Relaxed point defects in GaTaO4 (I41md)

Each is one defect in a periodic cell, named by the atoms that it adds and removes. Nearby atoms may have rearranged, and its site needn't be the most stable one. Unless it was free, the lattice is the bulk crystal's, which may come from another functional.

N in place of one O atom (Ga16NO63Ta16, charge +1), loosely relaxed in r2SCAN:
96
Lattice="6.5596 -6.5596 6.0506 6.5596 6.5596 6.0506 -6.5596 -6.5596 6.0506" pbc="T T T"
O 1.29 0.003 1.478
Ga 3.266 -3.289 3.045
O 0.029 -1.957 2.993
O -2.01 -3.264 4.509
O 1.975 -3.267 4.52
O 4.562 -3.278 4.515
O 1.305 0.043 4.493
Ga 3.278 0.006 4.512
O 4.628 3.272 4.529
Ta -0.036 -3.158 4.583
Ga 0.001 -6.471 6.026
O -3.288 -5.291 6.029
O 3.268 -5.287 6.008
O -0.021 -4.547 5.955
Ta 3.29 -3.29 6.034
O -0.033 -1.901 6.007
O 3.279 -1.286 6.029
O 3.306 1.287 6.019
Ta 3.364 3.275 6.15
O 1.904 -3.283 7.423
O -1.28 -6.536 7.542
O 1.292 -6.503 7.537
O 5.279 -6.537 7.534
O -1.956 -3.285 7.504
Ga -0.024 -3.279 7.53
O 4.533 -3.315 7.524
Ga 6.515 -3.295 7.521
O 1.256 0.08 7.5
O 5.253 0.052 7.517
O 4.638 3.278 7.548
Ta -3.279 -6.59 7.598
Ta 3.29 -6.542 7.612
O 7.811 -0.057 7.562
Ta 3.249 -0.001 7.588
Ga 6.594 3.329 7.554
Ga 3.085 -3.291 8.905
O 0.022 -8.558 9.04
O -3.298 -7.866 9.039
O 3.248 -7.883 8.993
O -3.267 -5.252 9.003
O 3.292 -5.221 9.04
Ga -3.189 -3.311 9.048
O 6.412 -1.969 8.997
O 3.294 -1.35 9.004
O 3.271 1.304 9.017
Ta 0.003 -6.568 9.103
Ta 6.569 -6.461 9.123
O 0.043 -4.553 9.061
O 6.586 -4.5 9.067
O 0.064 -2.004 9.053
Ta 6.51 0.119 9.093
O 6.567 2.041 9.05
O 1.307 -6.578 10.532
O 5.204 -6.588 10.478
O -1.31 -6.55 10.524
O 7.848 -0.06 10.496
O 1.319 -0.009 10.529
O 5.228 0.015 10.529
Ta 0.011 -9.839 10.615
O 1.993 -9.844 10.568
Ga 3.255 -6.581 10.584
Ta 0.042 -3.291 10.625
O 2.146 -3.282 10.558
O 8.653 -3.3 10.574
Ta 6.789 -3.014 10.566
Ga 3.27 -0.008 10.566
Ga 9.827 -0.028 10.577
O 5.08 -3.889 11.255
N 6.278 -4.478 11.95
O -0.013 -11.153 12.038
O -0.032 -8.534 12.046
O 0.055 -1.971 12.045
O 3.275 -7.866 12.085
Ga -0.005 -6.567 12.074
Ga 6.472 -6.488 12.063
O 3.178 -5.323 12.129
O 0.071 -4.583 12.051
O 6.614 -1.866 12.071
O 3.352 -1.339 12.051
O 9.851 -1.299 12.095
Ga 0.003 -0.001 12.076
Ta 3.25 -9.858 12.157
Ta 3.287 -3.336 12.226
O 8.526 -3.321 13.524
O 1.954 -9.833 13.565
O 5.243 -6.585 13.626
O 1.993 -3.29 13.607
Ga 6.527 -3.276 13.582
Ta 3.243 -6.601 13.685
O 4.561 -3.248 13.672
O 3.274 -7.921 15.098
O 3.248 -5.272 15.087
O 6.554 -4.567 15.118
Ga 9.826 -3.288 15.125
Ta 6.547 -6.559 15.165
O 5.243 -6.583 16.583

N in place of one O atom (Ga16NO63Ta16, charge +3), loosely relaxed in r2SCAN:
96
Lattice="6.5596 -6.5596 6.0506 6.5596 6.5596 6.0506 -6.5596 -6.5596 6.0506" pbc="T T T"
O 1.341 -0.03 1.425
Ta 0.222 0.048 2.933
Ga 3.292 -3.276 3.057
O -0.045 -1.898 3.107
O -1.984 -3.343 4.514
O 1.982 -3.299 4.526
O 4.563 -3.292 4.529
Ga 3.302 0.007 4.541
O 4.583 3.269 4.537
Ta -0.005 -3.351 4.599
O 1.262 0.092 4.587
O -3.261 -5.282 6.048
O 0.018 -4.629 6.018
O -0.048 -2.033 6.004
O 3.269 -1.286 6.031
Ga 6.554 0.02 6.049
O 3.273 -5.298 6.052
Ta -3.257 -3.268 6.1
Ta 3.292 -3.296 6.081
Ga 0.076 -0.206 6.096
O 3.318 1.28 6.053
Ta 3.321 3.249 6.152
O -1.224 -6.591 7.536
O -1.945 -3.305 7.528
O 1.933 -3.268 7.479
O 4.565 -3.312 7.53
Ga 6.547 -3.278 7.464
O 5.285 0.024 7.543
O 1.293 0.053 7.529
Ta -3.149 -6.567 7.589
O 1.306 -6.625 7.558
Ta 3.316 -6.587 7.619
O 5.315 -6.536 7.604
Ga -0.003 -3.292 7.568
O 7.851 -0.068 7.565
Ta 3.296 -0.035 7.628
O 4.592 3.299 7.572
Ga 6.522 3.363 7.577
O 6.677 -4.534 8.935
O -3.303 -7.851 9.048
O -3.3 -5.26 9.012
O 3.24 -5.252 9.04
Ga -3.218 -3.3 9.047
Ga 3.156 -3.318 8.985
O 6.474 -1.987 8.978
O 3.334 -1.362 9.041
O 3.282 1.301 9.019
O 6.576 2.024 9.026
Ga 3.269 -9.844 9.1
O -0.011 -8.506 9.121
O 3.344 -7.853 9.095
O 0.048 -4.538 9.078
O 0.011 -1.969 9.065
Ta 6.553 0.073 9.096
Ta 0.048 -6.512 9.16
Ta 6.718 -3.152 10.439
O -1.304 -6.511 10.531
O 7.869 -0.079 10.533
O 1.326 0.017 10.512
O 5.278 -0.016 10.546
Ta 0.015 -9.846 10.639
O 2 -9.831 10.582
O 1.306 -6.559 10.586
Ga 3.219 -6.512 10.601
Ta -0.007 -3.253 10.643
O 8.594 -3.345 10.585
O 2.065 -3.245 10.573
Ga 3.293 0.002 10.577
Ga 9.834 -0.015 10.586
O 5.325 -6.01 10.658
O 4.699 -3.684 10.774
N 5.605 -4.726 11.262
O 0.004 -11.173 12.035
O -0.032 -8.516 12.031
O 3.399 -7.822 12.043
O 6.552 -2.094 12.047
O 3.144 -5.27 12.144
O 0.044 -4.549 12.072
O 0.007 -1.938 12.074
O 3.336 -1.315 12.065
O 9.872 -1.306 12.103
Ga 6.617 -0.036 12.087
Ta 3.151 -3.289 12.249
O 1.983 -9.778 13.537
O 8.473 -3.302 13.526
O 5.313 -6.526 13.552
O 4.578 -3.277 13.571
Ta 3.293 -6.585 13.681
O 1.918 -3.214 13.663
Ga 6.512 -3.1 13.697
O 3.311 -7.899 15.095
O 3.28 -5.256 15.073
O 6.548 -4.518 15.069
Ta 6.551 -6.523 15.182
O 5.239 -6.538 16.588
Ga 6.541 -6.551 18.103

N in place of one O atom (Ga16NO63Ta16, charge +2, atomic moments summing to 0.7 μB), loosely relaxed in r2SCAN:
96
Lattice="6.5596 -6.5596 6.0506 6.5596 6.5596 6.0506 -6.5596 -6.5596 6.0506" pbc="T T T"
O 1.195 -0.023 1.541
Ga -3.24 -3.261 3.016
O 0.049 -2.096 3.01
O 3.202 -1.281 3.029
O 1.165 0.366 4.339
O -1.976 -3.301 4.537
O 1.995 -3.319 4.516
O 4.572 -3.273 4.516
Ga 3.347 0.06 4.51
O 4.594 3.277 4.53
Ta 0.013 -3.34 4.642
O 0.043 -1.93 5.949
O -3.317 -5.283 6.045
O 3.228 -5.259 6.005
O -0.002 -4.622 6.04
O 3.196 -1.253 5.969
O 3.264 1.293 6.017
Ta 3.286 -3.245 6.076
Ta 3.315 3.301 6.12
O 5.216 -6.457 7.394
Ga 6.576 -3.094 7.394
O 1.228 -6.565 7.526
O -1.953 -3.26 7.493
O 1.98 -3.276 7.502
O 4.634 -3.301 7.493
O 5.263 -0.055 7.536
O 1.26 0.007 7.518
Ga 6.6 3.183 7.531
O 4.645 3.268 7.519
Ta -3.359 -6.571 7.608
O -1.336 -6.581 7.555
Ta 3.136 -6.51 7.555
Ga 0.013 -3.268 7.567
Ta 3.258 0.012 7.609
O 7.818 -0.049 7.553
Ta 6.215 -6.816 8.932
O 3.417 -7.833 8.984
O -3.277 -5.228 9.019
O 3.306 -5.246 9.012
O 0 -4.558 9.05
O 6.557 -2.145 9.042
O 3.272 -1.321 9.005
O 3.289 1.317 9.014
O -0.001 -8.539 9.058
Ta -0.065 -6.535 9.125
Ga -3.242 -3.266 9.078
Ga 3.295 -3.278 9.056
O 0.021 -1.999 9.057
Ta 0.004 -0.02 9.11
Ta 6.549 -0.021 9.113
O 6.559 1.937 9.073
N 7.1 -5.134 9.746
O 2.018 -9.814 10.55
O 1.305 -6.55 10.495
O 4.624 -3.335 10.545
O 5.23 -0.06 10.54
O 7.842 -0.07 10.535
O 1.327 0.009 10.528
Ta 0.017 -9.852 10.575
Ga 3.231 -6.563 10.57
O 5.223 -6.594 10.571
O -1.311 -6.536 10.561
Ta 0.027 -3.262 10.646
O 2.023 -3.284 10.569
O 8.596 -3.192 10.601
Ga 3.277 -0.004 10.571
Ga 9.838 -0.002 10.56
Ta 6.615 -3.214 10.726
O 0.015 -8.472 11.967
O 0.026 -4.612 12.042
Ga 0.039 0.034 12.025
O 0.043 -11.108 12.059
O 3.254 -7.848 12.08
Ga 0.011 -6.544 12.076
Ga 6.447 -6.516 12.13
O 3.28 -5.287 12.083
O 6.539 -4.567 12.14
Ta 3.311 -3.295 12.143
O 0.016 -1.956 12.051
O 6.573 -1.97 12.135
O 3.26 -1.288 12.09
O 9.861 -1.267 12.091
Ga 6.481 -0.011 12.088
Ta 3.267 -9.839 12.154
O 1.947 -9.863 13.586
O 5.249 -6.576 13.625
O 1.98 -3.301 13.55
O 4.588 -3.258 13.588
Ga 6.572 -3.283 13.64
O 8.562 -3.253 13.585
Ta 3.256 -6.562 13.666
O 3.284 -7.876 15.076
O 3.254 -5.249 15.073
O 6.573 -4.57 15.109
Ga 3.275 -3.273 15.11
O 5.251 -6.541 16.57

N in place of one O atom (Ga16NO63Ta16, atomic moments summing to 0.7 μB), loosely relaxed in r2SCAN:
96
Lattice="6.5596 -6.5596 6.0506 6.5596 6.5596 6.0506 -6.5596 -6.5596 6.0506" pbc="T T T"
O 1.286 -0.021 1.492
O 0.001 -2.047 2.995
Ta 0.002 -0.058 3.071
O -1.996 -3.285 4.518
O 1.998 -3.286 4.518
O 4.564 -3.273 4.519
O 1.32 -0.006 4.479
Ga 3.284 -0.002 4.519
O 4.56 3.284 4.518
Ta 0.001 -3.282 4.586
Ga 0.001 -6.547 6.042
O -3.288 -5.277 6.034
O 3.29 -5.277 6.034
O 0.001 -4.595 6.004
O 0.002 -1.957 5.99
O 3.279 -1.283 6.031
O 3.273 1.283 6.024
Ta -3.278 -3.28 6.093
Ta 3.279 -3.279 6.093
Ta 3.276 3.276 6.096
O 5.276 -6.58 7.543
O -1.959 -3.278 7.509
Ga 0.001 -3.278 7.545
O 1.961 -3.279 7.51
O 4.588 -3.271 7.512
O 1.283 0.003 7.542
O 5.276 0.01 7.543
O 7.846 0.011 7.543
O 4.592 3.273 7.501
Ga 6.559 3.264 7.536
Ta -3.277 -6.563 7.607
Ta 3.279 -6.563 7.607
O -1.285 -6.55 7.553
O 1.287 -6.549 7.553
Ga 6.56 -3.27 7.551
Ta 3.283 0.001 7.609
O -3.28 -7.879 9.024
O 3.282 -7.879 9.024
O -3.28 -5.245 9.021
O 3.283 -5.245 9.021
N 6.56 -4.567 9.029
O 3.281 -1.314 9.022
O 3.278 1.317 9.024
O 0.001 -8.553 9.06
Ta 0.001 -6.559 9.124
O 0 -4.562 9.06
Ga -3.273 -3.278 9.054
Ga 3.274 -3.278 9.054
O 0.001 -1.997 9.053
O 6.561 -1.962 9.071
Ta 6.561 0.011 9.128
O 6.56 1.996 9.052
Ga 3.279 3.279 9.059
O -1.315 -6.561 10.541
O 1.317 -6.56 10.54
O 5.243 -6.567 10.531
O 4.576 -3.292 10.549
O 8.545 -3.293 10.549
O 1.319 -0.008 10.534
O 5.243 0.013 10.543
O 7.878 0.014 10.543
Ta 0.001 -9.836 10.64
O 1.999 -9.832 10.569
Ga 3.278 -6.561 10.57
Ta -0.001 -3.275 10.628
O 2.001 -3.276 10.568
Ga 3.282 0.001 10.572
Ga 9.84 0.001 10.572
Ta 6.558 -3.236 10.664
O 0.002 -11.166 12.022
O 0.001 -4.595 12.042
O 0.001 -1.966 12.047
O 0.002 -8.523 12.061
O 3.281 -7.842 12.081
Ga 0.001 -6.558 12.088
Ga 6.56 -6.543 12.083
O 3.289 -5.277 12.075
O 6.56 -4.579 12.061
Ta 3.281 -3.285 12.147
O 6.561 -1.934 12.094
O 3.295 -1.288 12.077
O 9.825 -1.288 12.077
Ga 0.001 -0.003 12.082
O 1.974 -9.832 13.563
O 5.278 -6.557 13.592
O 1.968 -3.287 13.552
O 4.594 -3.28 13.564
Ga 6.559 -3.276 13.609
O 8.525 -3.281 13.564
Ta 3.28 -6.56 13.659
O 3.28 -7.874 15.073
O 3.284 -5.242 15.074
O 6.56 -4.563 15.113
Ga 3.283 -3.282 15.11
Ta 6.562 -6.555 15.171
O 5.243 -6.567 16.584

N in place of one O atom (Ga42NO167Ta42, charge -1), loosely relaxed in r2SCAN:
252
Lattice="-13.1191 0 6.0506 -6.5596 -13.1191 0 3.2798 3.2798 15.1266" pbc="T T T"
Ga -6.556 -9.835 1.519
O -5.27 -6.537 1.485
O -4.596 -3.281 1.46
O -1.964 -3.278 1.462
O -1.283 -0.003 1.488
Ta -3.284 -6.551 1.56
Ta -3.272 0.004 1.56
O -6.559 -8.531 2.95
O -9.843 -11.801 2.973
O -6.559 -11.119 3.01
Ga -9.846 -9.832 3.011
O -9.849 -7.868 2.969
O -3.274 -5.236 2.977
O -6.56 -4.564 3.006
Ga -3.28 -3.277 3.014
O -6.559 -1.995 3.009
O -3.293 -1.319 2.967
Ta -6.559 -6.607 3.073
Ta -6.554 -0.001 3.072
Ta 0.001 0.023 3.086
O -11.129 -9.843 4.526
O -8.584 -9.806 4.505
O -4.535 -9.805 4.505
O -11.8 -6.561 4.492
Ga -9.837 -6.56 4.526
O -7.88 -6.553 4.483
O -5.239 -6.551 4.484
Ga -3.282 -6.557 4.528
O -11.122 -3.277 4.521
O -8.558 -3.281 4.52
O -4.561 -3.282 4.522
O -1.997 -3.269 4.524
O -7.876 -0.001 4.482
O -5.242 0.003 4.49
Ga -3.283 -0.004 4.525
O -1.334 -0.039 4.458
Ta -13.111 -9.843 4.591
Ta -6.559 -3.301 4.573
Ta -6.56 -9.888 4.67
O -16.392 -11.836 6.032
O -9.821 -11.841 6.038
O -13.125 -11.162 6
N -6.559 -11.183 6.004
O -13.123 -8.521 5.999
O -6.559 -8.487 6.015
O -16.393 -7.84 6.035
O -9.84 -7.839 6.039
O -3.28 -7.838 6.04
Ga -13.118 -6.56 6.041
Ga -6.56 -6.56 6.036
O -9.843 -5.273 6.034
O -3.277 -5.273 6.037
O -13.117 -4.595 6.002
O -6.56 -4.601 6.005
O -13.118 -1.964 6
O -6.56 -1.971 5.991
O -9.836 -1.282 6.032
O -3.289 -1.284 6.038
Ga -6.565 -0.009 6.037
Ta -16.388 -9.838 6.102
Ta -9.802 -9.842 6.093
Ta -9.837 -3.278 6.099
Ta -3.281 -3.278 6.101
Ga -0.001 0.028 6.057
Ga -6.559 -9.899 7.525
O -17.706 -9.841 7.507
O -15.072 -9.837 7.516
O -11.155 -9.842 7.498
O -14.401 -6.551 7.545
O -11.838 -6.554 7.549
O -11.154 -3.278 7.513
O -8.522 -3.282 7.513
Ga -6.56 -3.28 7.548
O -4.598 -3.283 7.516
O -1.964 -3.274 7.516
O -11.835 -0.003 7.54
O -7.843 -0.002 7.547
O -5.281 -0.001 7.546
Ga -13.105 -9.84 7.551
O -8.544 -9.824 7.55
O -4.574 -9.823 7.552
Ta -9.842 -6.561 7.612
O -7.848 -6.55 7.553
Ta -3.28 -6.56 7.613
O -5.272 -6.549 7.555
Ga -13.118 -3.277 7.555
Ta -9.846 0.002 7.613
Ta -3.284 -0.002 7.619
O -1.299 -0.042 7.59
O -16.394 -11.8 9.025
O -6.561 -8.567 9.049
O -16.388 -7.866 9.02
O -9.85 -7.868 9.033
O -3.269 -7.867 9.035
O -9.843 -5.239 9.028
O -3.275 -5.24 9.03
O -13.12 -1.998 9.05
O -9.826 -1.321 9.019
O -3.299 -1.322 9.035
O -3.287 1.313 9.033
O -13.116 -11.122 9.062
O -6.56 -11.142 9.087
Ga -16.393 -9.83 9.062
Ga -9.853 -9.836 9.064
O -13.116 -8.552 9.06
Ta -13.123 -6.553 9.126
Ta -6.562 -6.575 9.12
O -13.12 -4.558 9.067
O -6.561 -4.566 9.062
Ga -9.838 -3.281 9.064
Ga -3.282 -3.281 9.068
O -6.561 -1.998 9.06
Ta -6.562 0.002 9.123
Ta -0.002 -0.013 9.133
O -14.438 -6.557 10.542
O -11.805 -6.552 10.54
O -7.876 -6.562 10.54
O -5.245 -6.563 10.539
O -11.783 -0.04 10.508
O -7.877 0.003 10.542
O -5.245 -0.001 10.54
O -15.11 -9.84 10.578
Ta -13.13 -9.833 10.64
O -11.124 -9.837 10.572
O -8.558 -9.835 10.576
Ta -6.561 -9.836 10.63
O -4.561 -9.834 10.574
Ga -9.841 -6.554 10.578
Ga -3.281 -6.554 10.58
Ta -13.12 -3.25 10.633
O -11.122 -3.27 10.574
O -8.557 -3.282 10.574
Ta -6.56 -3.286 10.634
O -4.563 -3.284 10.578
O -1.997 -3.28 10.577
Ga -9.835 -0.003 10.577
Ga -3.279 -0.005 10.58
O -1.318 -0.016 10.555
O -13.112 -11.155 12.05
O -13.12 -4.582 12.046
O -6.561 -1.965 12.05
Ta -16.437 -9.84 12.144
Ta -9.846 -9.837 12.146
O -13.114 -8.515 12.051
O -6.56 -8.523 12.054
O -9.844 -7.84 12.086
O -3.279 -7.84 12.088
Ga -6.558 -6.563 12.089
Ga -13.12 -6.548 12.089
O -9.842 -5.273 12.086
O -3.281 -5.276 12.089
O -6.56 -4.599 12.052
O 0.002 -1.969 12.057
O -13.118 -1.942 12.057
O -9.83 -1.283 12.089
O -3.285 -1.284 12.091
Ga -6.558 0.001 12.089
Ga 0.002 0 12.093
O -9.86 1.28 12.089
O -3.282 1.285 12.084
O 0 1.966 12.051
Ta -9.841 -3.275 12.151
Ta -3.279 -3.281 12.154
O -15.082 -9.839 13.549
Ga -13.129 -9.836 13.599
O -11.16 -9.837 13.565
O -8.528 -9.839 13.562
Ga -6.563 -9.839 13.598
O -4.597 -9.837 13.566
O -14.4 -6.553 13.598
O -11.837 -6.554 13.599
O -7.845 -6.558 13.594
O -5.276 -6.56 13.599
Ga -13.12 -3.278 13.6
O -11.156 -3.276 13.567
O -8.523 -3.283 13.563
Ga -6.56 -3.28 13.6
O -4.598 -3.278 13.566
O -1.96 -3.278 13.565
O -11.821 -0.041 13.642
O -7.84 0.006 13.595
O -5.277 0.003 13.599
O -1.284 0.002 13.598
O 1.286 0.003 13.598
Ta -9.84 -6.557 13.662
Ta -3.277 -6.559 13.673
Ta -9.838 0.002 13.67
Ta -3.28 0.006 13.663
Ga -16.382 -9.834 15.114
Ga -9.839 -9.838 15.113
O -13.122 -8.554 15.111
O -6.566 -8.555 15.105
O -9.842 -7.874 15.076
O -3.279 -7.874 15.084
O -9.84 -5.241 15.077
O -3.279 -5.236 15.073
O -13.119 -4.564 15.111
O -6.562 -4.561 15.108
Ga -9.839 -3.277 15.116
Ga -3.279 -3.274 15.116
O -13.12 -2.011 15.12
O -6.569 -1.992 15.103
O 0.008 -1.992 15.102
O -9.821 -1.319 15.084
O -3.28 -1.313 15.073
O -9.832 1.315 15.085
O -3.281 1.318 15.081
O -6.563 1.999 15.11
O -0.004 1.998 15.106
Ta -13.122 -6.558 15.177
Ta -6.559 -6.558 15.175
Ta -6.563 0.002 15.175
Ta 0.001 0.003 15.175
O -15.112 -9.837 16.626
O -11.122 -9.838 16.621
O -8.556 -9.837 16.619
O -14.435 -6.557 16.594
O -11.803 -6.559 16.59
Ga -9.841 -6.56 16.628
O -7.881 -6.558 16.587
O -5.249 -6.562 16.583
O -11.122 -3.282 16.626
O -8.556 -3.279 16.621
O -4.568 -3.258 16.611
O -11.803 -0.015 16.605
Ga -9.842 -0.003 16.631
O -7.876 0.003 16.592
O -5.245 0.002 16.587
Ga -3.281 -0.007 16.632
Ta -13.117 -9.84 16.687
Ta -13.118 -3.283 16.693
Ta -6.553 -3.273 16.685
O -13.118 -8.523 18.102
O -9.84 -7.844 18.133
Ga -13.119 -6.562 18.144
O -9.838 -5.278 18.135
O -13.119 -4.602 18.106
O -6.565 -1.959 18.102
O -9.835 -1.285 18.139
Ga -6.56 0.001 18.14
O -9.84 1.285 18.137
O -6.559 1.964 18.102
Ta -16.404 -9.836 18.201
Ta -9.832 -3.284 18.2
O -15.082 -9.837 19.613
O -11.835 -6.561 19.645
O -11.151 -3.28 19.613
Ga -13.119 -9.838 19.652
O -14.401 -6.561 19.652
Ga -13.114 -3.283 19.654
Ta -9.838 0 19.714
Ga -16.396 -9.839 21.169
